Relaxed structures from a DFT study of an N vacancy near the interface of SiO2 on GaN(1-100)

They can include metastable forms and reference structures, such as a clean host or a free molecule. Learned potentials proposed many of the starting structures, and made any amorphous part.

A periodic cell (Ga80H4N79O70Si35, charge +3), relaxed in r2SCAN:
268
Lattice="12.7344 0 0 0 10.3688 0 -0.7418 0.9081 25.2844" pbc="T T T"
N 10.901 4.732 0.387
O 1.524 10.279 0.516
Ga 10.88 2.783 0.55
N 4.605 4.868 0.593
Ga 10.919 7.959 0.604
N 10.881 9.917 0.623
Ga 4.659 2.925 0.734
N 7.733 4.66 0.658
N 1.409 4.815 0.686
Ga 1.387 7.748 0.703
Ga 7.759 8.055 0.657
Ga 4.606 8.078 0.786
N 4.657 10.038 0.826
Ga 7.753 2.752 0.905
N 7.727 10.026 0.867
Ga 1.404 2.932 1.03
Ga 9.333 5.4 1.534
Ga 12.412 5.416 1.492
Ga 12.399 0.294 1.571
N 12.508 2.213 1.556
Ga 3.064 5.485 1.62
Ga 6.21 5.458 1.64
N 9.362 7.348 1.588
N 12.525 7.384 1.585
Ga 9.344 0.244 1.72
Ga 3.121 0.368 1.734
N 9.423 2.186 1.687
N 3.023 2.281 1.655
N 2.957 7.449 1.67
N 6.187 7.402 1.658
Ga 6.204 0.303 1.836
N 6.126 2.24 1.788
N 12.514 4.805 3.336
N 2.989 4.835 3.424
N 9.361 4.801 3.389
N 12.552 9.992 3.353
Ga 9.373 2.852 3.507
Ga 12.498 2.861 3.493
N 6.167 4.829 3.464
Ga 6.183 8.027 3.519
Ga 9.36 7.996 3.456
Ga 12.536 8.029 3.464
Ga 2.962 8.057 3.537
N 2.97 10.013 3.466
N 9.367 9.954 3.501
Ga 3.007 2.896 3.565
Ga 6.17 2.883 3.587
N 6.168 9.975 3.588
Ga 10.952 0.24 4.404
Ga 1.371 0.279 4.389
N 1.374 2.232 4.356
N 4.565 2.218 4.436
N 7.785 2.209 4.414
N 10.956 2.193 4.396
Ga 7.781 5.444 4.393
Ga 10.937 5.443 4.361
Ga 1.366 5.457 4.355
Ga 4.582 5.471 4.415
N 1.37 7.406 4.393
N 4.559 7.415 4.401
N 7.78 7.388 4.396
N 10.964 7.391 4.368
Ga 4.575 0.266 4.472
Ga 7.785 0.251 4.462
Ga 1.373 2.856 6.243
N 1.373 4.807 6.171
N 4.571 4.81 6.22
N 7.771 4.799 6.21
N 10.944 4.799 6.181
Ga 10.961 8.021 6.249
N 1.378 9.99 6.192
N 10.962 9.973 6.21
Ga 7.775 2.848 6.268
Ga 10.94 2.847 6.256
Ga 4.572 2.859 6.287
Ga 1.38 8.035 6.269
Ga 4.561 8.033 6.28
Ga 7.769 8.024 6.262
N 4.554 9.981 6.257
N 7.77 9.975 6.259
N -0.208 2.203 7.135
N 2.963 2.208 7.125
N 6.175 2.205 7.145
Ga 2.964 5.446 7.144
N 6.161 7.388 7.149
N 9.372 7.382 7.14
N 9.36 2.201 7.165
Ga 6.179 5.439 7.159
Ga 9.36 5.432 7.161
Ga 12.523 5.44 7.153
N -0.191 7.39 7.185
N 2.964 7.397 7.181
Ga -0.198 10.617 7.167
Ga 2.959 10.623 7.172
Ga 6.163 10.618 7.171
Ga 9.368 10.616 7.169
Ga -0.221 2.842 8.988
Ga 2.967 2.843 8.974
Ga 6.174 2.846 8.998
Ga 9.345 2.84 9.028
N -0.216 4.797 8.971
N 2.959 4.799 8.953
N 6.176 4.798 8.976
N 9.357 4.789 8.981
Ga 6.15 8.022 9.013
Ga 9.375 8.022 8.993
N -0.199 9.97 8.976
N 2.961 9.975 8.976
N 6.15 9.97 8.972
N 9.359 9.976 8.978
Ga -0.173 8.023 9.065
Ga 2.962 8.032 9.066
N 1.374 2.179 9.842
N 4.571 2.187 9.848
N 7.77 7.362 9.848
N 7.746 2.214 9.94
N 10.937 2.203 9.926
Ga 4.564 5.445 9.875
Ga 7.773 5.41 9.939
Ga 1.374 5.459 9.906
N 10.957 7.369 9.934
Ga 1.384 10.584 9.939
Ga 4.556 10.597 9.912
Ga 7.743 10.628 9.88
Ga 10.951 10.613 9.914
Ga 10.934 5.416 9.95
N 4.556 7.394 9.966
N 1.406 7.402 10.062
Ga 1.377 2.869 11.633
Ga 7.775 8.036 11.646
Ga 4.553 2.846 11.661
N 1.36 4.83 11.702
N 4.563 4.802 11.666
N 1.388 9.932 11.748
N 4.532 9.959 11.72
N 7.724 9.98 11.667
N 10.95 9.954 11.715
Ga 7.713 2.836 11.818
Ga 10.941 2.849 11.778
N 7.787 4.776 11.784
N 10.908 4.795 11.787
Ga 4.577 8.026 11.849
Ga 10.959 8.006 11.768
Ga 1.416 8.015 12.021
N 2.949 2.228 12.507
N -0.164 2.145 12.6
N 9.339 2.148 12.635
Ga 2.983 5.409 12.645
N 6.251 7.334 12.602
N 9.324 7.421 12.639
Ga 9.328 10.584 12.596
N 6.088 2.14 12.708
Ga -0.213 5.368 12.744
Ga 6.148 5.38 12.65
Ga -0.2 10.546 12.691
Ga 6.136 10.547 12.668
Ga 2.961 10.618 12.717
Ga 9.344 5.442 12.8
N -0.242 7.32 12.886
N 3.098 7.362 13.096
H 9.368 2.425 13.619
O 2.876 4.452 14.147
Si 0.034 2.76 14.235
Si 2.889 2.864 14.156
O -0.194 4.341 14.243
O 5.987 4.409 14.174
O 6.094 9.536 14.186
O 9.167 9.773 14.188
H 2.874 10.282 14.189
Si 5.75 2.838 14.317
Si 6.376 7.964 14.255
Si 9.222 8.177 14.253
O -0.219 9.609 14.26
Si 12.153 8.068 14.495
O 9.469 5.025 14.567
O 1.503 2.295 14.773
O 4.267 2.351 14.809
O 5.21 7.077 14.941
Si 3.631 7.469 14.877
O 7.833 7.592 14.884
O 10.612 7.746 14.933
O 11.642 1.927 15.044
O 6.665 2.141 15.414
O 0.181 7.353 15.72
O 3.665 8.919 15.651
O 2.866 6.443 15.86
Si 9.356 4.717 16.139
O 7.901 4.13 16.491
Si 11.366 2.31 16.584
O 10.387 3.561 16.605
Si 7.271 2.696 16.796
O 8.238 1.457 17.11
O 9.593 5.902 17.218
Si 3.886 9.201 17.24
O 0.035 2.735 17.256
Si 0.097 7.603 17.328
O 10.784 1.054 17.42
Si 2.788 6.447 17.487
O 0.377 9.197 17.479
O 2.784 10.334 17.622
O 1.245 6.632 17.938
O 5.279 9.695 17.939
O 3.625 7.761 17.969
O 6.318 2.951 18.063
Si 9.354 1.107 18.172
O 3.413 5.142 18.21
O 11.48 7.33 18.154
Si 1.401 10.019 18.394
Si 10.12 6.575 18.574
Si 0.419 2.516 18.802
O 9.046 10.079 18.86
O 0.777 0.963 19.064
O 1.638 3.46 19.141
O 8.951 7.545 19.13
O 9.379 2.306 19.276
Si 3.101 4.021 19.341
O 4.158 2.813 19.365
Si 5.744 2.576 19.506
Si 5.616 9.88 19.532
O 1.761 9.005 19.597
O 11.94 2.942 19.769
Si 8.508 8.918 19.812
O 6.033 1.033 19.864
O 10.449 5.641 19.896
O 6.896 8.978 19.988
Si 10.544 2.459 20.38
O 4.281 9.547 20.435
O 6.385 3.458 20.732
Si 2.908 8.732 20.665
O 3.146 4.623 20.845
O 3.25 7.192 20.837
O 10.771 0.975 20.977
O 8.159 5.412 21.122
O 5.474 5.874 21.216
Si 9.754 5.133 21.265
O 9.303 9.114 21.258
O 10.052 3.55 21.463
Si 6.695 4.84 21.498
Si 3.873 5.881 21.485
O 11.956 9.048 21.662
Si 10.569 9.97 21.757
O 2.021 9.103 22.014
Si 0.545 9.518 22.394
O 10.352 5.803 22.673
O 0.44 11.126 22.836
O 6.744 4.765 23.142
O 3.482 5.841 23.084
O 10.597 10.425 23.321
O 8.27 11.132 23.803
O 2.723 11.037 23.855
O 5.465 11.104 23.872
O 8.307 6.729 23.962
Si 9.908 6.507 24.058
O 5.644 6.907 24.117
Si 6.929 5.945 24.21
O 0.706 9.206 24.187
Si 1.198 10.839 24.229
Si 9.806 1.083 24.257
O 10.224 2.629 24.343
Si 4.057 6.669 24.324
O 10.604 7.919 24.361
H 7.068 8.813 24.428
Si 6.899 1.223 24.514
Si 4.068 1.288 24.49
O 3.898 2.873 24.491
O 3.418 8.122 24.521
O 6.914 2.799 24.625
H 0.71 5.88 24.96

A periodic cell (Ga80H4N79O70Si35, charge -1), relaxed in r2SCAN:
268
Lattice="12.7344 0 0 0 10.3688 0 -0.7418 0.9081 25.2844" pbc="T T T"
Ga 1.507 8.162 0.349
N 10.898 4.74 0.409
Ga 10.92 2.752 0.618
N 1.402 4.681 0.608
N 4.572 4.848 0.59
Ga 1.409 2.691 0.667
N 7.714 4.63 0.698
Ga 7.754 8.042 0.711
Ga 10.986 7.978 0.666
N 10.952 9.93 0.692
Ga 4.583 2.873 0.786
Ga 4.525 8.094 0.81
N 4.513 10.047 0.818
N 7.71 10.008 0.948
Ga 7.742 2.712 0.958
Ga 12.528 5.456 1.435
Ga 9.351 5.395 1.542
N 12.625 7.419 1.539
N 12.501 2.24 1.603
Ga 6.155 5.446 1.634
Ga 2.947 5.477 1.557
N 9.366 7.342 1.637
N 2.905 7.42 1.648
Ga 9.402 0.227 1.741
Ga 0.031 0.269 1.663
Ga 2.701 0.291 1.735
N 9.412 2.176 1.741
N 2.992 2.264 1.693
N 6.157 7.392 1.68
Ga 6.087 0.275 1.821
N 6.109 2.217 1.82
N 12.511 4.822 3.345
Ga 12.514 2.859 3.426
N 2.967 4.827 3.425
N 9.347 4.795 3.42
Ga 12.55 8.022 3.397
Ga 9.374 2.842 3.529
Ga 2.962 2.87 3.499
N 6.148 4.816 3.483
Ga 2.931 8.033 3.477
Ga 6.152 8.016 3.517
Ga 9.359 7.993 3.471
N 12.492 9.967 3.525
Ga 6.139 2.865 3.595
N 9.35 9.95 3.551
N 2.971 9.976 3.571
N 6.137 9.965 3.607
Ga 1.354 5.449 4.335
Ga 10.95 5.442 4.338
Ga 1.352 0.248 4.418
Ga 7.758 0.245 4.443
Ga 10.943 0.243 4.432
N 1.356 2.217 4.396
N 7.767 2.206 4.45
N 10.959 2.206 4.431
Ga 7.764 5.44 4.38
Ga 4.54 5.458 4.388
N 1.359 7.39 4.423
N 4.537 7.398 4.424
N 7.76 7.384 4.423
N 10.964 7.383 4.391
Ga 4.534 0.258 4.464
N 4.536 2.218 4.465
Ga 1.36 2.849 6.223
Ga 10.936 2.849 6.246
N 1.361 4.805 6.2
N 4.555 4.81 6.24
N 7.756 4.802 6.232
N 10.934 4.805 6.206
Ga 1.369 8.033 6.249
Ga 10.956 8.025 6.23
Ga 7.759 2.847 6.269
Ga 4.549 2.856 6.272
Ga 4.54 8.033 6.259
Ga 7.753 8.027 6.255
N 1.366 9.986 6.268
N 4.548 9.982 6.297
N 7.75 9.979 6.282
N 10.93 9.977 6.277
Ga 2.948 5.446 7.137
Ga 6.159 5.443 7.147
Ga 9.352 5.438 7.15
Ga 12.515 5.442 7.146
N 2.949 2.209 7.16
N 6.159 2.211 7.176
N 9.347 2.21 7.196
N 12.514 2.207 7.172
N -0.202 7.392 7.215
N 2.951 7.397 7.212
N 6.143 7.392 7.174
N 9.36 7.388 7.163
Ga 2.95 10.622 7.179
Ga 6.147 10.622 7.171
Ga 9.345 10.621 7.176
Ga 12.519 10.618 7.179
Ga -0.23 2.849 8.989
Ga 2.955 2.849 8.973
Ga 9.335 2.849 9.027
Ga 6.161 2.854 8.997
N -0.227 4.806 9
N 2.95 4.807 8.98
N 6.166 4.807 8.998
N 9.347 4.799 9.004
Ga 6.138 8.029 9.007
Ga 9.364 8.03 8.988
N -0.214 9.977 9.018
N 2.953 9.982 9.015
N 6.141 9.979 9.002
N 9.34 9.985 9.014
Ga -0.187 8.029 9.06
Ga 2.952 8.036 9.06
N 1.364 2.188 9.872
N 4.561 2.196 9.878
Ga 7.763 5.419 9.94
Ga 1.364 5.466 9.91
Ga 4.554 5.452 9.879
N 7.759 7.371 9.871
Ga 1.373 10.592 9.948
Ga 4.547 10.605 9.921
Ga 7.729 10.637 9.892
Ga 10.936 10.621 9.924
N 7.734 2.225 9.968
N 10.925 2.213 9.955
Ga 10.923 5.426 9.954
N 4.545 7.401 9.991
N 10.946 7.379 9.961
N 1.395 7.41 10.09
Ga 1.369 2.879 11.644
Ga 4.547 2.855 11.672
N 1.352 4.841 11.725
N 4.558 4.812 11.688
Ga 7.768 8.045 11.653
N 4.525 9.968 11.746
N 7.714 9.99 11.694
N 10.94 9.965 11.745
Ga 7.707 2.845 11.825
Ga 10.933 2.859 11.787
N 7.782 4.788 11.81
N 10.899 4.807 11.814
Ga 10.949 8.016 11.779
N 1.379 9.942 11.777
Ga 4.569 8.033 11.851
Ga 1.403 8.021 12.017
N 2.944 2.236 12.53
N -0.172 2.156 12.626
N 6.245 7.343 12.623
Ga 9.318 10.594 12.611
N 6.083 2.148 12.738
N 9.33 2.159 12.66
Ga 2.976 5.419 12.655
Ga 6.141 5.386 12.663
N 9.315 7.433 12.664
Ga -0.209 10.554 12.709
Ga 2.953 10.623 12.733
Ga 6.127 10.553 12.683
Ga -0.221 5.378 12.757
Ga 9.337 5.45 12.823
N -0.251 7.332 12.917
N 3.095 7.37 13.117
H 9.36 2.435 13.644
Si 2.886 2.872 14.17
O 5.991 4.415 14.199
O 2.878 4.459 14.161
O 6.09 9.544 14.21
O 9.157 9.786 14.21
H 2.874 10.304 14.212
Si 0.026 2.772 14.255
Si 5.751 2.843 14.342
O -0.197 4.354 14.265
Si 6.367 7.971 14.269
Si 9.213 8.19 14.271
O -0.23 9.622 14.289
Si 12.146 8.079 14.524
O 9.468 5.054 14.607
O 1.498 2.311 14.793
O 4.263 2.366 14.836
Si 3.626 7.471 14.89
O 7.825 7.606 14.907
O 5.208 7.077 14.96
O 10.6 7.764 14.959
O 11.634 1.942 15.068
O 6.66 2.145 15.448
O 3.674 8.916 15.668
O 0.162 7.369 15.759
O 2.851 6.438 15.859
Si 9.355 4.73 16.18
O 7.897 4.134 16.509
Si 11.371 2.319 16.615
O 10.389 3.57 16.631
Si 7.291 2.69 16.828
O 8.298 1.483 17.114
O 0.05 2.751 17.255
O 9.58 5.897 17.277
Si 3.888 9.177 17.271
O 10.805 1.056 17.448
Si 0.094 7.588 17.379
Si 2.788 6.416 17.494
O 0.384 9.173 17.552
O 2.783 10.308 17.627
O 1.246 6.597 17.947
O 3.628 7.724 17.952
O 5.274 9.644 17.994
O 6.352 2.913 18.102
Si 9.373 1.074 18.211
O 3.421 5.101 18.183
O 11.483 7.281 18.198
Si 1.425 10.002 18.457
Si 10.121 6.538 18.658
Si 0.433 2.522 18.808
O 9.017 10.014 18.793
O 0.81 0.98 19.046
O 1.639 3.483 19.144
O 8.969 7.519 19.212
O 4.149 2.757 19.295
Si 3.124 3.992 19.343
O 9.395 2.22 19.359
Si 5.729 2.524 19.531
O 1.811 9.013 19.646
Si 5.601 9.815 19.606
O 11.933 2.943 19.735
O 6.007 0.983 19.88
O 10.445 5.575 19.943
Si 8.539 8.918 19.87
O 6.918 8.954 20.028
Si 10.606 2.37 20.437
O 4.282 9.477 20.51
O 3.339 7.091 20.645
O 6.343 3.395 20.755
O 3.229 4.557 20.844
Si 2.901 8.628 20.752
O 10.938 0.877 20.924
O 8.181 5.26 21.167
O 5.524 5.833 21.198
Si 9.786 5.056 21.347
O 9.341 9.183 21.263
O 10.131 3.475 21.509
Si 3.919 5.858 21.471
Si 6.692 4.761 21.553
O 11.94 8.833 21.704
Si 10.707 9.904 21.808
O 2.021 8.726 22.087
O 10.365 5.777 22.71
Si 0.528 8.985 22.682
O 0.46 10.615 22.889
O 3.48 5.889 23.036
O 6.655 4.663 23.172
O 10.623 10.49 23.31
O 2.807 11.147 23.599
O 8.261 6.568 23.897
O 8.291 11.046 23.901
O 5.493 11.084 23.939
O 0.43 8.114 24.039
Si 9.867 6.492 24.101
O 5.633 6.834 24.108
Si 6.887 5.849 24.249
Si 1.258 11.183 24.165
Si 9.835 1.063 24.338
Si 4.037 6.661 24.341
O 10.123 2.642 24.376
O 10.351 7.983 24.35
Si 4.047 1.286 24.475
O 4.036 2.887 24.518
O 3.484 8.141 24.51
H 7.067 8.728 24.491
Si 6.922 1.183 24.59
O 0.796 2.302 24.61
O 7.005 2.76 24.675
H 0.682 5.992 24.948

A periodic cell (Ga80H4N79O70Si35, charge +3), relaxed in r2SCAN:
268
Lattice="12.7344 0 0 0 10.3688 0 -0.7418 0.9081 25.2844" pbc="T T T"
O 1.568 9.844 0.214
N 10.926 4.719 0.365
Ga 10.921 2.756 0.531
Ga 1.447 2.732 0.617
N 7.74 4.631 0.646
N 1.435 4.706 0.614
N 4.606 4.837 0.595
Ga 10.951 7.93 0.605
Ga 7.783 8.02 0.646
N 10.886 9.884 0.605
Ga 4.658 2.887 0.737
N 4.683 10.01 0.733
Ga 4.627 8.057 0.773
N 7.752 9.994 0.829
Ga 7.776 2.717 0.873
Ga 1.455 8.063 0.876
Ga 12.511 5.377 1.432
N 12.551 2.187 1.524
Ga 9.36 5.367 1.519
N 12.588 7.376 1.547
Ga 12.338 0.307 1.581
N 3.023 2.225 1.624
Ga 3.009 5.433 1.575
Ga 6.212 5.428 1.632
N 9.387 7.319 1.581
N 6.208 7.376 1.647
Ga 9.351 0.229 1.697
Ga 3.189 0.339 1.692
N 9.447 2.168 1.674
N 2.997 7.414 1.677
Ga 6.223 0.275 1.786
N 6.158 2.21 1.769
N 12.533 4.796 3.302
N 12.566 9.961 3.335
Ga 12.545 2.841 3.407
N 2.999 4.809 3.399
N 9.374 4.781 3.377
Ga 9.375 7.976 3.442
N 2.984 9.977 3.423
Ga 9.398 2.831 3.489
Ga 2.998 2.86 3.485
N 6.182 4.803 3.455
Ga 2.997 8.021 3.544
Ga 6.2 8.003 3.504
Ga 12.549 7.998 3.456
N 9.382 9.936 3.483
N 6.178 9.955 3.549
Ga 6.186 2.855 3.566
N 1.389 2.212 4.339
Ga 1.381 5.427 4.33
Ga 10.963 5.417 4.331
Ga 7.795 0.235 4.437
Ga 10.964 0.236 4.39
Ga 1.389 0.267 4.357
Ga 4.59 0.257 4.441
N 4.568 2.204 4.408
N 7.804 2.191 4.403
N 10.994 2.186 4.369
Ga 4.585 5.438 4.389
Ga 7.795 5.424 4.376
N 1.388 7.385 4.386
N 4.586 7.387 4.404
N 7.796 7.371 4.388
N 10.979 7.37 4.359
Ga 1.385 2.843 6.21
Ga 7.787 2.837 6.25
Ga 10.961 2.837 6.224
N 1.382 4.797 6.16
N 4.577 4.798 6.208
N 7.781 4.79 6.201
N 10.958 4.791 6.166
Ga 7.781 8.013 6.25
Ga 10.973 8.01 6.236
N 1.391 9.979 6.17
N 4.563 9.971 6.233
N 7.778 9.965 6.242
N 10.974 9.964 6.197
Ga 4.576 2.846 6.254
Ga 1.393 8.024 6.256
Ga 4.576 8.02 6.271
N -0.193 2.198 7.126
N 2.972 2.201 7.114
N 6.181 2.2 7.131
N 9.377 2.197 7.149
Ga -0.199 5.432 7.138
Ga 2.972 5.438 7.129
Ga 6.184 5.431 7.141
Ga 9.374 5.424 7.142
N 6.173 7.382 7.15
N 9.385 7.377 7.137
Ga -0.183 10.613 7.147
Ga 2.969 10.618 7.15
Ga 9.377 10.611 7.15
N -0.179 7.385 7.182
N 2.976 7.392 7.18
Ga 6.172 10.614 7.15
N 2.963 4.804 8.949
Ga -0.212 2.844 8.971
Ga 2.971 2.847 8.954
Ga 6.176 2.848 8.978
Ga 9.354 2.842 9.007
N -0.209 4.801 8.969
N 6.176 4.801 8.969
N 9.364 4.792 8.973
Ga 6.156 8.024 9.007
Ga 9.383 8.023 8.986
N -0.189 9.973 8.966
N 2.967 9.979 8.965
N 6.155 9.973 8.96
N 9.366 9.977 8.967
Ga -0.165 8.026 9.057
Ga 2.97 8.034 9.059
N 1.381 2.188 9.841
N 4.573 2.196 9.842
N 7.751 2.218 9.925
N 10.945 2.21 9.919
Ga 7.775 5.415 9.92
Ga 10.939 5.422 9.941
Ga 1.38 5.467 9.903
Ga 4.566 5.453 9.868
N 7.776 7.369 9.852
N 10.967 7.376 9.939
Ga 1.393 10.592 9.928
Ga 4.561 10.604 9.897
Ga 7.749 10.632 9.866
Ga 10.958 10.619 9.896
N 4.562 7.403 9.975
N 1.414 7.412 10.071
Ga 1.38 2.888 11.625
Ga 4.547 2.864 11.647
Ga 7.775 8.044 11.648
N 4.557 4.823 11.669
N 1.364 4.853 11.71
N 4.535 9.974 11.712
N 7.727 9.99 11.662
N 10.956 9.966 11.705
Ga 7.715 2.847 11.795
Ga 10.943 2.864 11.765
N 7.781 4.789 11.769
N 10.908 4.812 11.791
Ga 10.965 8.018 11.77
N 1.394 9.95 11.751
Ga 4.579 8.043 11.857
Ga 1.419 8.034 12.026
N 2.948 2.246 12.514
N -0.161 2.169 12.599
N 9.338 2.161 12.622
Ga 6.15 5.394 12.643
N 6.25 7.351 12.625
N 9.329 7.434 12.645
Ga 9.333 10.596 12.585
N 6.085 2.162 12.692
Ga -0.213 5.389 12.746
Ga 2.986 5.438 12.661
Ga -0.2 10.571 12.675
Ga 2.97 10.634 12.713
Ga 6.138 10.569 12.652
Ga 9.331 5.454 12.785
N -0.231 7.345 12.92
N 3.101 7.397 13.143
H 9.362 2.441 13.605
Si 0.031 2.782 14.233
Si 2.886 2.888 14.158
O 5.977 4.431 14.173
O 2.863 4.476 14.163
O 6.085 9.576 14.184
O 9.199 9.786 14.183
H 2.916 10.277 14.187
Si 5.747 2.855 14.298
O -0.21 4.363 14.253
Si 6.377 8.006 14.267
Si 9.233 8.19 14.257
O -0.236 9.66 14.263
Si 12.155 8.119 14.517
O 9.338 5.049 14.563
O 1.499 2.32 14.784
O 4.267 2.377 14.812
Si 3.621 7.523 14.934
O 7.835 7.638 14.898
O 10.622 7.747 14.947
O 11.639 1.944 15.039
O 5.204 7.163 14.998
O 6.672 2.14 15.379
O 0.209 7.527 15.801
O 3.61 8.944 15.805
O 2.878 6.466 15.912
Si 9.232 4.728 16.129
O 10.253 3.544 16.54
O 7.792 4.143 16.549
Si 11.29 2.35 16.552
Si 7.209 2.675 16.795
O 8.183 1.446 17.128
O 9.506 5.901 17.213
O -0.083 2.873 17.252
O 10.749 1.081 17.404
Si 0.077 7.536 17.415
Si 3.814 9.167 17.399
Si 2.726 6.399 17.526
O 1.158 6.448 17.94
O 0.481 9.037 17.902
O 2.779 10.335 17.908
O 6.199 2.864 18.033
O 11.413 7.291 18.14
O 3.391 7.771 18.121
O 5.223 9.575 18.114
Si 9.323 1.125 18.174
O 3.423 5.123 18.232
Si 10.041 6.561 18.569
Si 1.361 10.132 18.608
Si 0.297 2.651 18.79
O 9.038 10.105 18.888
O 0.588 1.071 19.039
O 1.595 3.482 19.112
O 8.914 7.571 19.131
O 9.34 2.341 19.255
O 4.092 2.779 19.414
Si 3.063 4.007 19.357
Si 5.689 2.56 19.515
Si 5.636 9.852 19.673
O 11.858 3.072 19.795
O 5.983 1.03 19.928
O 10.373 5.628 19.88
Si 8.546 8.94 19.863
O 6.94 9.002 20.115
O 1.697 9.564 20.211
Si 10.471 2.519 20.39
O 6.355 3.485 20.686
O 4.346 9.506 20.67
O 3.171 7.172 20.8
O 3.068 4.613 20.856
O 10.748 1.042 20.968
Si 3.005 8.724 21.019
O 8.092 5.47 21.117
O 5.403 5.87 21.198
Si 9.684 5.164 21.271
O 9.394 9.122 21.268
O 12.052 9.156 21.422
O 9.928 3.573 21.473
Si 6.646 4.854 21.49
Si 3.812 5.858 21.497
Si 0.787 9.707 21.718
Si 10.66 10.009 21.731
O 2.036 8.88 22.354
O 10.336 5.829 22.641
O 0.559 11.037 22.607
O 6.692 4.743 23.123
O 3.437 5.851 23.082
O 10.727 10.433 23.299
O 2.781 11.193 23.666
O 8.332 11.04 23.762
O 5.533 11.091 23.807
O 8.299 6.682 23.939
Si 1.242 1.214 23.977
Si 9.906 6.498 24.052
O 5.629 6.872 24.099
Si 9.855 1.044 24.233
Si 6.918 5.913 24.206
O 10.213 2.601 24.321
O 0.853 2.708 24.328
Si 4.046 6.636 24.343
O 10.583 7.923 24.334
Si 4.132 1.303 24.404
H 7.076 8.759 24.419
Si 6.968 1.184 24.468
O 4.091 2.894 24.472
O 3.422 8.098 24.523
O 7.058 2.758 24.587
H 0.737 5.91 24.92
